Relaxed surfaces of VSi2 (P6422)

Miller indices refer to the conventional cell with roughly a = 4.5 Å, c = 6.3 Å. A slab's termination, or an adsorbate's site, needn't be the most stable one. Unless it was free, the lattice is the bulk crystal's, which may come from another functional.

A (11-20) slab (60 Si and 30 V atoms), relaxed in PBEsol:
90
Lattice="7.8342 0 0 0 12.6386 0 0 0 25.8678" pbc="T T F"
Si 2.629 0.163 7.268
Si 5.205 12.476 7.268
V 0 0 7.373
Si 4.476 2.075 8.337
Si 7.172 2.11 8.336
Si 0.662 10.528 8.336
Si 3.358 10.563 8.337
Si 0.539 4.202 8.436
Si 3.174 4.226 8.416
Si 4.66 8.412 8.416
Si 7.295 8.437 8.436
V 1.909 2.124 8.528
V 5.781 4.142 8.539
V 2.054 8.497 8.539
V 5.926 10.514 8.528
Si 1.377 6.291 9.4
Si 6.457 6.347 9.4
Si 6.556 0.029 9.528
V 3.917 6.319 9.522
Si 1.278 12.61 9.528
V 3.917 0 9.57
Si 0.582 2.096 10.623
Si 7.146 4.224 10.629
Si 0.688 8.415 10.629
Si 7.252 10.543 10.623
Si 3.242 2.106 10.695
V 5.833 2.111 10.677
V 1.912 4.198 10.689
Si 4.5 4.2 10.699
Si 3.334 8.439 10.699
V 5.922 8.441 10.689
V 2.001 10.528 10.677
Si 4.592 10.533 10.695
V 0 6.319 11.736
V 0 0 11.833
Si 2.63 0.002 11.829
Si 2.631 6.322 11.756
Si 5.203 6.317 11.756
Si 5.205 12.636 11.829
V 1.926 2.113 12.94
Si 4.52 2.102 12.926
Si 7.163 2.102 12.949
Si 0.603 4.217 12.942
Si 3.246 4.218 12.918
V 5.843 4.207 12.928
V 1.991 8.432 12.928
Si 4.589 8.421 12.918
Si 7.232 8.421 12.942
Si 0.671 10.537 12.949
Si 3.315 10.537 12.926
V 5.909 10.526 12.94
Si 1.288 6.322 14.038
V 3.917 6.319 14.035
Si 6.547 6.317 14.038
Si 1.286 0.003 14.112
V 3.917 0 14.132
Si 6.548 12.636 14.112
Si 0.583 2.12 15.169
Si 3.229 2.095 15.239
V 5.829 2.121 15.179
V 1.916 4.209 15.191
Si 4.499 4.224 15.245
Si 7.159 4.214 15.172
Si 0.675 8.425 15.172
Si 3.335 8.415 15.245
V 5.918 8.43 15.191
V 2.005 10.517 15.179
Si 4.605 10.543 15.239
Si 7.251 10.519 15.169
V 0 0 16.346
V 0 6.319 16.298
Si 2.639 6.29 16.34
Si 5.195 6.348 16.34
Si 5.294 0.028 16.468
Si 2.54 12.611 16.468
V 1.863 2.178 17.329
V 5.826 4.195 17.34
V 2.008 8.444 17.34
V 5.971 10.461 17.329
Si 4.457 2.117 17.432
Si 3.378 10.521 17.432
Si 7.091 2.093 17.452
Si 0.559 4.244 17.53
Si 3.255 4.209 17.531
Si 4.579 8.429 17.531
Si 7.275 8.395 17.53
Si 0.743 10.546 17.452
V 3.917 6.319 18.494
Si 6.546 6.156 18.6
Si 1.288 6.482 18.6

A (21-31) slab (48 Si and 24 V atoms), relaxed in PBEsol with the first 27 atoms held:
72
Lattice="7.7712 0 0 1.1898 9.9947 0 0 0 25.8972" pbc="T T F"
V 6.59 7.41 10.909
V 6.852 2.977 11.149
Si 3.178 4.619 11.154
Si 7.892 5.219 11.41
Si 0.397 0.784 11.604
Si 4.467 2.462 11.625
Si 1.465 2.99 11.85
V 5.797 0.235 12.11
Si 2.903 8.553 12.136
V 2.768 0.799 12.351
V 4.219 6.36 12.591
Si 8.317 8.003 12.596
Si 5.26 8.602 12.851
Si 5.535 4.167 13.046
Si 1.834 5.846 13.066
Si 6.604 6.374 13.291
Si 6.852 1.942 13.577
V 3.164 3.619 13.552
V 7.906 4.183 13.792
Si 4.494 1.392 14.037
V 1.586 9.744 14.032
Si 1.437 1.992 14.293
Si 2.903 7.551 14.487
Si 6.973 9.229 14.508
Si 3.971 9.758 14.733
Si 4.219 5.326 15.019
V 8.303 7.003 14.993
Si 1.685 0.416 7.284
Si 5.877 2.164 7.444
V 7.116 0.125 7.838
Si 2.609 2.759 7.78
Si 4.197 8.348 7.897
V 4.007 0.689 8.102
Si 1.768 8.037 8.164
Si 6.578 8.467 8.334
V 5.525 6.206 8.444
Si 6.87 4.033 8.726
Si 3.18 5.58 8.692
Si 7.9 6.239 8.907
Si 0.415 1.796 9.194
V 4.523 3.463 9.241
V 1.468 4.019 9.499
Si 5.818 1.24 9.734
V 2.917 9.57 9.781
Si 2.752 1.811 10.014
Si 8.267 9.086 10.133
Si 4.195 7.367 10.186
Si 5.316 9.576 10.37
V 1.807 6.861 10.594
Si 5.537 5.17 10.719
V 5.298 7.552 15.214
V 5.536 3.137 15.478
Si 1.838 4.783 15.457
Si 6.609 5.379 15.737
Si 6.837 0.945 15.884
Si 3.139 2.669 15.931
Si 7.918 3.123 16.136
V 4.439 0.437 16.499
V 1.42 0.946 16.649
Si 1.587 8.655 16.563
V 2.934 6.489 16.838
Si 6.893 8.263 17.032
Si 4.02 8.669 17.146
Si 4.196 4.346 17.501
Si 8.377 6.015 17.454
Si 5.332 6.472 17.59
V 1.755 3.844 17.775
Si 5.604 2.136 17.896
V 6.664 4.296 17.963
V 6.914 0.044 18.152
Si 3.087 1.877 18.239
Si 0.256 2.105 18.636

A (21-30) slab (42 Si and 21 V atoms), relaxed in PBEsol with the first 24 atoms held:
63
Lattice="6.3193 0 0 0 11.967 0 0 0 25.1964" pbc="T T F"
V 4.213 2.564 10.755
Si 2.106 1.273 11.028
Si 0 7.293 10.997
Si 4.213 0.018 11.27
V 0 4.701 11.496
V 2.106 10.685 11.496
Si 4.213 9.385 11.722
Si 0 2.11 11.994
Si 2.106 8.129 11.963
V 4.213 6.838 12.236
Si 2.106 5.547 12.509
Si 0 11.567 12.477
Si 4.213 4.292 12.75
V 2.106 2.992 12.976
V 0 8.975 12.976
Si 4.213 1.692 13.202
Si 2.106 0.436 13.444
Si 0 6.384 13.475
V 4.213 11.112 13.716
Si 0 3.874 13.958
Si 2.106 9.821 13.989
Si 4.213 8.566 14.231
V 0 1.282 14.457
V 2.106 7.266 14.457
Si 4.081 8.558 7.538
Si 1.951 7.13 7.575
V 4.111 6.089 7.944
Si 2.094 4.636 8.087
Si 0.15 10.473 8.202
Si 4.234 3.527 8.292
V 6.278 8.099 8.565
Si 4.28 0.929 8.745
V 2.2 2.162 8.675
Si 0.008 5.616 8.921
Si 2.189 11.593 8.997
V 4.237 10.249 9.303
Si 6.308 2.907 9.437
Si 2.106 8.976 9.481
Si 4.184 7.718 9.86
V 0.018 0.398 9.971
V 2.118 6.389 10.063
Si 4.223 5.11 10.249
Si 2.103 3.86 10.487
Si 0.01 9.784 10.555
Si 4.219 5.954 14.713
Si 2.1 4.714 14.879
Si 6.31 10.683 14.966
V 4.195 3.428 15.19
Si 0.034 8.207 15.4
Si 2.091 2.091 15.569
Si 4.242 0.833 15.712
V 2.142 11.52 15.821
V 0.046 5.61 15.968
Si 4.225 10.216 16.256
Si 2.157 9.017 16.478
Si 6.257 3.042 16.571
V 4.276 7.637 16.59
Si 0.126 0.419 16.918
Si 2.193 6.4 16.919
V 2.14 3.922 17.201
Si 4.278 4.987 17.201
V 0.041 9.886 17.309
Si 0.115 7.515 17.757
